Relaxed surfaces of NiO2Li2 (Cmc21)

Miller indices refer to the conventional cell with roughly a = 3.1 Å, b = 11.7 Å, c = 9.2 Å. A slab's termination, or an adsorbate's site, needn't be the most stable one. Unless it was free, the lattice is the bulk crystal's, which may come from another functional.

A (001) slab (32 Li, 16 Ni and 32 O atoms), relaxed in r2SCAN+U with the first 40 atoms held:
80
Lattice="2.9972 0 0 0 11.3646 0 0 0 32.7669" pbc="T T F"
Li 1.499 3.753 12.003
Li 0 9.435 12.003
O 0 2.782 12.615
O 1.499 5.551 12.57
O 1.499 8.464 12.615
O 0 11.233 12.57
Ni 1.499 1.294 12.652
Ni 0 6.977 12.652
Li 0 4.641 13.457
Li 1.499 10.323 13.457
Li 0 2.42 14.368
Li 1.499 8.102 14.368
O 1.499 1.447 14.963
O 0 7.13 14.963
Ni 0 0.078 15.415
O 0 4.309 15.37
Ni 1.499 5.76 15.415
O 1.499 9.991 15.37
Li 1.499 3.3 15.79
Li 0 8.982 15.79
Li 0 1.93 16.977
Li 1.499 7.612 16.977
O 0 0.132 17.544
O 1.499 5.814 17.544
O 1.499 2.9 17.589
Ni 0 4.388 17.626
O 0 8.583 17.589
Ni 1.499 10.07 17.626
Li 1.499 1.042 18.43
Li 0 6.724 18.43
Li 1.499 3.262 19.342
Li 0 8.945 19.342
O 0 4.235 19.937
O 1.499 9.917 19.937
O 1.499 1.373 20.343
O 0 7.056 20.343
Ni 1.499 5.604 20.388
Ni 0 11.287 20.388
Li 0 2.383 20.763
Li 1.499 8.065 20.763
Li 0 1.939 7.042
Li 1.499 7.621 7.042
O 1.499 2.929 7.596
O 0 8.612 7.596
Ni 0 4.382 7.912
Ni 1.499 10.064 7.912
O 0 0.106 8.032
O 1.499 5.788 8.032
Li 1.499 1.092 8.566
Li 0 6.774 8.566
Li 1.499 3.186 9.431
Li 0 8.868 9.431
O 0 4.152 10.02
O 1.499 9.834 10.02
Ni 1.499 5.603 10.315
Ni 0 11.285 10.315
O 1.499 1.374 10.443
O 0 7.056 10.443
Li 0 2.356 10.849
Li 1.499 8.039 10.849
Li 1.499 3.747 21.896
Li 0 9.429 21.896
O 0 2.785 22.541
O 1.499 8.468 22.541
Ni 1.499 1.325 22.61
O 1.499 5.543 22.623
Ni 0 7.007 22.61
O 0 11.226 22.623
Li 0 4.558 23.319
Li 1.499 10.24 23.319
Li 0 2.499 24.34
Li 1.499 8.181 24.34
O 1.499 1.466 24.818
O 0 7.149 24.818
Ni 0 0.075 24.937
Ni 1.499 5.757 24.937
O 0 4.325 25.218
O 1.499 10.007 25.218
Li 1.499 3.356 25.799
Li 0 9.038 25.799
